Relaxed structures from a DFT study of GaMe3 adsorbed on Ge(100)-(2×1), with one Cl on each dimer atom

They can include metastable forms and reference structures, such as a clean host or a free molecule. Learned potentials proposed many of the starting structures, and made any amorphous part.

A slab (C3Cl8GaGe56H25), relaxed in r2SCAN+rVV10 with the first 32 atoms held:
93
Lattice="11.3135 0 0 0 11.3135 0 0 0 32" pbc="T T F"
H 3.676 0.848 5.005
H 9.331 0.846 5
H 4.809 1.98 5.005
H 10.467 1.982 5
H 0.846 3.675 5
H 6.505 3.676 5.005
H 1.982 4.811 5
H 7.637 4.809 5.005
H 3.675 6.503 5
H 9.333 6.505 5.005
H 4.811 7.639 5
H 10.465 7.637 5.005
H 0.848 9.333 5.005
H 6.503 9.331 5
H 1.98 10.465 5.005
H 7.639 10.467 5
Ge 2.828 0 5.937
Ge 8.485 0 5.937
Ge 0 2.828 5.937
Ge 5.657 2.828 5.937
Ge 2.828 5.657 5.937
Ge 8.485 5.657 5.937
Ge 0 8.485 5.937
Ge 5.657 8.485 5.937
Ge 1.414 1.414 7.351
Ge 7.071 1.414 7.351
Ge 4.243 4.243 7.351
Ge 9.899 4.243 7.351
Ge 1.414 7.071 7.351
Ge 7.071 7.071 7.351
Ge 4.243 9.899 7.351
Ge 9.899 9.899 7.351
Ge 11.294 0.019 8.758
Ge 2.809 2.848 8.758
Ge 8.505 2.808 8.756
Ge 0.02 5.637 8.756
Ge 5.637 5.677 8.758
Ge 2.846 8.467 8.757
Ge 8.466 8.505 8.758
Ge 5.676 11.294 8.756
Ge 4.241 1.411 10.091
Ge 7.072 4.242 10.091
Ge 9.903 7.072 10.091
Ge 1.414 9.9 10.096
Ge 9.899 1.415 10.243
Ge 1.412 4.243 10.242
Ge 4.241 7.072 10.241
Ge 7.071 9.902 10.242
Ge 2.828 0 11.47
Ge 5.657 2.825 11.461
Ge 8.489 5.656 11.461
Ge 0 8.485 11.47
Ge 8.485 0.002 11.699
Ge 11.312 2.829 11.699
Ge 2.824 5.66 11.694
Ge 5.654 8.489 11.694
Ge 1.476 1.352 13.011
Ge 7.005 1.478 13.011
Ge 4.301 4.176 12.994
Ge 9.835 4.309 13.011
Ge 7.138 7.013 12.993
Ge 1.351 7.135 13.014
Ge 9.962 9.837 13.011
Ge 4.178 9.963 13.015
Ge 6.177 5.137 14.229
Ge 5.133 0.524 14.268
Ge 3.35 2.309 14.262
Ge 7.96 3.353 14.263
Ge 10.79 6.181 14.268
Ge 9.004 7.963 14.262
Ge 2.307 9.007 14.272
Ge 0.522 10.791 14.266
Cl 5.585 5.734 16.225
Cl 5.651 0.013 16.289
Cl 11.308 0.006 16.282
Cl 2.836 2.85 16.279
Cl 8.459 2.854 16.292
Cl 11.301 5.662 16.288
Cl 2.826 8.488 16.292
Cl 8.464 8.48 16.278
H 5.538 2.821 17.862
H 8.519 5.811 17.879
C 5.858 3.037 18.884
C 8.312 5.428 18.881
Ga 6.421 4.914 19.009
H 4.091 6.041 19.043
H 5.367 7.277 19.025
H 6.666 2.345 19.126
H 8.987 4.589 19.058
C 5.083 6.299 19.419
H 5.007 2.829 19.536
H 8.553 6.229 19.584
H 5.002 6.398 20.506

A slab (C3Cl8GaGe56H25), relaxed in r2SCAN+rVV10 with the first 32 atoms held:
93
Lattice="11.3135 0 0 0 11.3135 0 0 0 32" pbc="T T F"
H 3.676 0.848 5.005
H 9.331 0.846 5
H 4.809 1.98 5.005
H 10.467 1.982 5
H 0.846 3.675 5
H 6.505 3.676 5.005
H 1.982 4.811 5
H 7.637 4.809 5.005
H 3.675 6.503 5
H 9.333 6.505 5.005
H 4.811 7.639 5
H 10.465 7.637 5.005
H 0.848 9.333 5.005
H 6.503 9.331 5
H 1.98 10.465 5.005
H 7.639 10.467 5
Ge 2.828 0 5.937
Ge 8.485 0 5.937
Ge 0 2.828 5.937
Ge 5.657 2.828 5.937
Ge 2.828 5.657 5.937
Ge 8.485 5.657 5.937
Ge 0 8.485 5.937
Ge 5.657 8.485 5.937
Ge 1.414 1.414 7.351
Ge 7.071 1.414 7.351
Ge 4.243 4.243 7.351
Ge 9.899 4.243 7.351
Ge 1.414 7.071 7.351
Ge 7.071 7.071 7.351
Ge 4.243 9.899 7.351
Ge 9.899 9.899 7.351
Ge 11.294 0.019 8.758
Ge 2.808 2.848 8.758
Ge 8.505 2.808 8.756
Ge 0.02 5.637 8.756
Ge 5.637 5.677 8.758
Ge 2.846 8.467 8.758
Ge 8.466 8.505 8.758
Ge 5.676 11.293 8.756
Ge 4.24 1.41 10.091
Ge 7.072 4.241 10.09
Ge 9.903 7.072 10.092
Ge 1.413 9.899 10.096
Ge 9.899 1.414 10.244
Ge 1.411 4.242 10.243
Ge 4.24 7.072 10.242
Ge 7.07 9.902 10.243
Ge 2.828 -0.001 11.471
Ge 5.658 2.823 11.46
Ge 8.489 5.655 11.46
Ge 0 8.485 11.472
Ge 8.485 0.001 11.7
Ge 11.311 2.828 11.7
Ge 2.823 5.66 11.694
Ge 5.653 8.489 11.694
Ge 1.475 1.351 13.013
Ge 7.004 1.478 13.011
Ge 4.3 4.173 12.991
Ge 9.834 4.308 13.012
Ge 7.138 7.011 12.993
Ge 1.35 7.134 13.017
Ge 9.96 9.836 13.013
Ge 4.178 9.962 13.015
Ge 6.174 5.136 14.227
Ge 5.132 0.524 14.267
Ge 3.35 2.309 14.262
Ge 7.959 3.352 14.266
Ge 10.788 6.179 14.269
Ge 9.002 7.962 14.263
Ge 2.306 9.006 14.274
Ge 0.521 10.791 14.267
Cl 5.558 5.752 16.211
Cl 5.652 0.017 16.29
Cl 11.307 0.004 16.283
Cl 2.847 2.848 16.281
Cl 8.465 2.846 16.292
Cl 11.298 5.66 16.291
Cl 2.825 8.491 16.295
Cl 8.463 8.475 16.28
H 8.465 5.77 17.922
H 5.834 2.729 17.965
C 5.619 3.172 18.94
C 8.212 5.393 18.917
H 5.406 7.45 18.948
Ga 6.286 5.017 19.011
H 4.045 6.307 18.964
H 4.544 3.109 19.112
H 8.824 4.508 19.1
C 5.043 6.505 19.358
H 8.495 6.169 19.631
H 6.126 2.553 19.685
H 4.946 6.637 20.441

A slab (C3Cl8GaGe56H25), relaxed in r2SCAN+rVV10 with the first 32 atoms held:
93
Lattice="11.3135 0 0 0 11.3135 0 0 0 32" pbc="T T F"
H 3.676 0.848 5.005
H 9.331 0.846 5
H 4.809 1.98 5.005
H 10.467 1.982 5
H 0.846 3.675 5
H 6.505 3.676 5.005
H 1.982 4.811 5
H 7.637 4.809 5.005
H 3.675 6.503 5
H 9.333 6.505 5.005
H 4.811 7.639 5
H 10.465 7.637 5.005
H 0.848 9.333 5.005
H 6.503 9.331 5
H 1.98 10.465 5.005
H 7.639 10.467 5
Ge 2.828 0 5.937
Ge 8.485 0 5.937
Ge 0 2.828 5.937
Ge 5.657 2.828 5.937
Ge 2.828 5.657 5.937
Ge 8.485 5.657 5.937
Ge 0 8.485 5.937
Ge 5.657 8.485 5.937
Ge 1.414 1.414 7.351
Ge 7.071 1.414 7.351
Ge 4.243 4.243 7.351
Ge 9.899 4.243 7.351
Ge 1.414 7.071 7.351
Ge 7.071 7.071 7.351
Ge 4.243 9.899 7.351
Ge 9.899 9.899 7.351
Ge 11.294 0.019 8.758
Ge 2.809 2.848 8.758
Ge 8.505 2.808 8.757
Ge 0.02 5.638 8.756
Ge 5.637 5.677 8.758
Ge 2.846 8.467 8.757
Ge 8.466 8.505 8.758
Ge 5.676 11.294 8.756
Ge 4.241 1.411 10.092
Ge 7.072 4.242 10.091
Ge 9.902 7.072 10.092
Ge 1.414 9.9 10.096
Ge 9.899 1.415 10.243
Ge 1.412 4.243 10.242
Ge 4.241 7.073 10.241
Ge 7.071 9.902 10.243
Ge 2.828 0 11.47
Ge 5.658 2.825 11.462
Ge 8.489 5.656 11.461
Ge 0 8.486 11.47
Ge 8.485 0.002 11.699
Ge 11.312 2.829 11.699
Ge 2.824 5.66 11.694
Ge 5.654 8.49 11.694
Ge 1.476 1.352 13.011
Ge 7.005 1.478 13.011
Ge 4.301 4.176 12.994
Ge 9.836 4.309 13.011
Ge 7.138 7.013 12.994
Ge 1.35 7.135 13.015
Ge 9.962 9.837 13.011
Ge 4.178 9.963 13.015
Ge 6.177 5.136 14.23
Ge 5.133 0.524 14.268
Ge 3.35 2.31 14.262
Ge 7.96 3.353 14.263
Ge 10.79 6.181 14.269
Ge 9.004 7.963 14.262
Ge 2.307 9.007 14.272
Ge 0.522 10.792 14.267
Cl 5.588 5.728 16.227
Cl 5.652 0.014 16.29
Cl 11.307 0.006 16.283
Cl 2.831 2.85 16.277
Cl 8.458 2.856 16.293
Cl 11.299 5.663 16.29
Cl 2.828 8.485 16.291
Cl 8.463 8.481 16.278
H 5.494 2.812 17.893
H 8.514 5.822 17.887
C 5.882 3.016 18.894
C 8.31 5.437 18.89
Ga 6.426 4.899 19.015
H 4.081 5.993 19.033
H 5.338 7.248 19.028
H 6.71 2.329 19.072
H 8.995 4.606 19.067
C 5.066 6.265 19.417
H 5.078 2.791 19.599
H 8.54 6.241 19.592
H 4.975 6.36 20.504

A slab (C3Cl8GaGe56H25), relaxed in r2SCAN+rVV10 with the first 32 atoms held:
93
Lattice="11.3135 0 0 0 11.3135 0 0 0 32" pbc="T T F"
H 3.676 0.848 5.005
H 9.331 0.846 5
H 4.809 1.98 5.005
H 10.467 1.982 5
H 0.846 3.675 5
H 6.505 3.676 5.005
H 1.982 4.811 5
H 7.637 4.809 5.005
H 3.675 6.503 5
H 9.333 6.505 5.005
H 4.811 7.639 5
H 10.465 7.637 5.005
H 0.848 9.333 5.005
H 6.503 9.331 5
H 1.98 10.465 5.005
H 7.639 10.467 5
Ge 2.828 0 5.937
Ge 8.485 0 5.937
Ge 0 2.828 5.937
Ge 5.657 2.828 5.937
Ge 2.828 5.657 5.937
Ge 8.485 5.657 5.937
Ge 0 8.485 5.937
Ge 5.657 8.485 5.937
Ge 1.414 1.414 7.351
Ge 7.071 1.414 7.351
Ge 4.243 4.243 7.351
Ge 9.899 4.243 7.351
Ge 1.414 7.071 7.351
Ge 7.071 7.071 7.351
Ge 4.243 9.899 7.351
Ge 9.899 9.899 7.351
Ge 11.294 0.019 8.757
Ge 2.809 2.849 8.757
Ge 8.503 2.811 8.758
Ge 0.019 5.637 8.758
Ge 5.637 5.677 8.758
Ge 2.849 8.465 8.755
Ge 8.465 8.505 8.757
Ge 5.677 11.294 8.758
Ge 4.242 1.415 10.092
Ge 7.069 4.245 10.096
Ge 9.9 7.073 10.091
Ge 1.417 9.897 10.089
Ge 9.899 1.416 10.24
Ge 1.415 4.243 10.245
Ge 4.242 7.071 10.243
Ge 7.071 9.899 10.244
Ge 2.829 -0.001 11.461
Ge 5.652 2.831 11.469
Ge 8.484 5.663 11.467
Ge 0.003 8.485 11.462
Ge 0.005 2.823 11.695
Ge 2.828 5.661 11.701
Ge 5.653 8.486 11.7
Ge 8.491 11.309 11.694
Ge 1.464 1.324 13.002
Ge 7.007 1.473 13.001
Ge 4.301 4.181 13.019
Ge 9.839 4.308 12.999
Ge 7.133 7.013 13.016
Ge 1.352 7.141 13.013
Ge 9.993 9.854 13.002
Ge 4.171 9.961 13.011
Ge 3.332 2.296 14.249
Ge 7.966 3.348 14.247
Ge 9.022 7.979 14.24
Ge 2.266 9.048 14.25
Ge 5.13 0.526 14.254
Ge 6.182 5.132 14.265
Ge 10.791 6.179 14.259
Ge 0.497 10.822 14.322
H 10.639 0.749 16.186
C 0.064 11.26 16.178
Cl 5.663 0.02 16.283
Cl 2.756 2.755 16.278
Cl 8.532 2.827 16.263
Cl 5.67 5.646 16.293
Cl 11.29 5.649 16.284
Cl 8.546 8.55 16.276
Cl 2.768 8.552 16.298
H 0.979 0.275 16.672
H 10.98 10.361 16.651
H 8.527 0.17 17.803
Cl 11.127 2.639 18.788
C 8.782 0.12 18.863
Ga 10.663 0.534 19.104
H 8.534 10.438 19.232
H 1.805 11.227 19.209
H 0.801 9.76 19.326
H 8.172 0.862 19.381
C 0.896 10.802 19.634
H 0.991 10.826 20.722

A slab (C3Cl8GaGe56H25), relaxed in r2SCAN+rVV10 with the first 32 atoms held:
93
Lattice="11.3135 0 0 0 11.3135 0 0 0 32" pbc="T T F"
H 3.676 0.848 5.005
H 9.331 0.846 5
H 4.809 1.98 5.005
H 10.467 1.982 5
H 0.846 3.675 5
H 6.505 3.676 5.005
H 1.982 4.811 5
H 7.637 4.809 5.005
H 3.675 6.503 5
H 9.333 6.505 5.005
H 4.811 7.639 5
H 10.465 7.637 5.005
H 0.848 9.333 5.005
H 6.503 9.331 5
H 1.98 10.465 5.005
H 7.639 10.467 5
Ge 2.828 0 5.937
Ge 8.485 0 5.937
Ge 0 2.828 5.937
Ge 5.657 2.828 5.937
Ge 2.828 5.657 5.937
Ge 8.485 5.657 5.937
Ge 0 8.485 5.937
Ge 5.657 8.485 5.937
Ge 1.414 1.414 7.351
Ge 7.071 1.414 7.351
Ge 4.243 4.243 7.351
Ge 9.899 4.243 7.351
Ge 1.414 7.071 7.351
Ge 7.071 7.071 7.351
Ge 4.243 9.899 7.351
Ge 9.899 9.899 7.351
Ge 11.297 0.026 8.756
Ge 2.804 2.849 8.76
Ge 8.511 2.812 8.753
Ge 0.022 5.633 8.762
Ge 5.638 5.672 8.758
Ge 2.842 8.467 8.758
Ge 8.47 8.499 8.757
Ge 5.67 11.295 8.757
Ge 4.238 1.419 10.096
Ge 7.082 4.241 10.089
Ge 9.902 7.066 10.098
Ge 1.412 9.909 10.097
Ge 9.926 1.442 10.242
Ge 4.209 7.04 10.235
Ge 7.07 9.897 10.23
Ge 1.417 4.244 10.26
Ge 2.816 0.018 11.483
Ge 5.654 2.839 11.454
Ge 8.496 5.645 11.477
Ge 0.01 8.479 11.464
Ge 8.501 0.023 11.647
Ge 5.639 8.452 11.642
Ge 0.013 2.852 11.75
Ge 2.817 5.633 11.746
Ge 7.038 1.487 12.951
Ge 7.075 6.97 12.963
Ge 4.179 9.92 12.954
Ge 9.954 9.863 12.951
Ge 1.49 1.363 13.088
Ge 4.348 4.174 13.053
Ge 9.83 4.322 13.081
Ge 1.319 7.124 13.057
Ge 5.227 0.422 14.175
Ge 7.894 3.382 14.247
Ge 8.891 8.043 14.163
Ge 2.312 9.01 14.25
Ge 3.485 2.215 14.265
Ge 10.674 6.297 14.293
Ge 0.508 10.76 14.253
Ge 6.152 5.177 14.352
Cl 2.345 5.159 15.247
C 5.768 5.631 16.21
H 5.028 6.43 16.235
Cl 8.274 8.598 16.16
Cl 5.816 11.157 16.166
Cl 8.306 2.798 16.296
Cl 2.859 8.629 16.308
Cl 11.246 11.127 16.299
H 11.292 2.837 16.444
Cl 3.401 2.322 16.498
Cl 10.78 6.157 16.477
H 5.373 4.745 16.706
H 6.691 5.953 16.692
Ga 1.825 4.349 17.312
C 0.334 3.127 17.431
H 0.655 2.227 17.959
H 10.82 3.584 17.974
H 3.079 6.332 18.269
C 2.897 5.315 18.612
H 3.858 4.819 18.757
H 2.382 5.348 19.573

A slab (C3Cl8GaGe56H25), relaxed in r2SCAN+rVV10 with the first 32 atoms held:
93
Lattice="11.3135 0 0 0 11.3135 0 0 0 32" pbc="T T F"
H 3.676 0.848 5.005
H 9.331 0.846 5
H 4.809 1.98 5.005
H 10.467 1.982 5
H 0.846 3.675 5
H 6.505 3.676 5.005
H 1.982 4.811 5
H 7.637 4.809 5.005
H 3.675 6.503 5
H 9.333 6.505 5.005
H 4.811 7.639 5
H 10.465 7.637 5.005
H 0.848 9.333 5.005
H 6.503 9.331 5
H 1.98 10.465 5.005
H 7.639 10.467 5
Ge 2.828 0 5.937
Ge 8.485 0 5.937
Ge 0 2.828 5.937
Ge 5.657 2.828 5.937
Ge 2.828 5.657 5.937
Ge 8.485 5.657 5.937
Ge 0 8.485 5.937
Ge 5.657 8.485 5.937
Ge 1.414 1.414 7.351
Ge 7.071 1.414 7.351
Ge 4.243 4.243 7.351
Ge 9.899 4.243 7.351
Ge 1.414 7.071 7.351
Ge 7.071 7.071 7.351
Ge 4.243 9.899 7.351
Ge 9.899 9.899 7.351
Ge 11.306 0.012 8.755
Ge 2.814 2.835 8.758
Ge 8.502 2.812 8.756
Ge 0.016 5.639 8.759
Ge 5.635 5.689 8.751
Ge 2.854 8.467 8.761
Ge 8.452 8.51 8.754
Ge 5.674 11.29 8.765
Ge 4.238 1.398 10.111
Ge 7.071 4.264 10.078
Ge 9.876 7.073 10.08
Ge 1.433 9.905 10.106
Ge 9.898 1.398 10.223
Ge 1.425 4.24 10.23
Ge 4.265 7.093 10.254
Ge 7.049 9.881 10.261
Ge 5.654 2.853 11.438
Ge 11.293 8.491 11.433
Ge 8.454 5.686 11.472
Ge 2.869 11.273 11.528
Ge -0.001 2.814 11.655
Ge 2.857 5.656 11.667
Ge 8.482 11.297 11.679
Ge 5.672 8.472 11.782
Ge 9.829 4.288 12.928
Ge 1.351 7.126 12.925
Ge 1.461 1.348 12.985
Ge 7.027 1.505 12.951
Ge 4.354 4.223 13.003
Ge 9.945 9.816 13.005
Ge 7.126 6.969 13.116
Ge 4.196 9.918 13.172
Ge 5.128 0.63 14.204
Ge 3.316 2.368 14.202
Ge 7.968 3.378 14.215
Ge 10.838 6.11 14.178
Ge 0.49 10.804 14.243
Ge 9.085 7.9 14.273
Ge 2.207 8.97 14.268
Ge 6.168 5.113 14.396
Cl 5.574 8.673 15.755
Cl 8.64 2.87 16.214
Cl 0.03 5.43 16.161
Cl 0.002 0.042 16.271
Cl 5.897 0.725 16.304
Cl 2.851 2.848 16.262
C 5.736 5.327 16.288
Cl 2.237 8.184 16.279
H 4.816 5.899 16.388
Cl 8.956 8.331 16.383
H 5.616 4.332 16.715
H 6.556 5.854 16.774
H 2.985 10.819 17.31
Ga 5.368 9.921 17.639
H 7.819 10.243 18.236
C 3.59 10.506 18.159
H 3.048 9.728 18.696
C 6.971 9.769 18.729
H 3.723 0.049 18.824
H 7.219 8.72 18.894
H 6.806 10.248 19.695

The free adsorbate (C3GaH9), relaxed in r2SCAN+rVV10:
13
C3GaH9
Ga 0.018 -0.015 0.003
C -0.528 -1.891 -0.152
H 0.307 -2.585 -0.059
H -0.989 -2.052 -1.131
H -1.283 -2.144 0.595
C -1.349 1.354 0.323
H -2.316 1.076 -0.1
H -1.058 2.33 -0.067
H -1.492 1.466 1.402
C 1.895 0.521 -0.167
H 2.585 -0.32 -0.093
H 2.048 0.996 -1.141
H 2.163 1.264 0.587
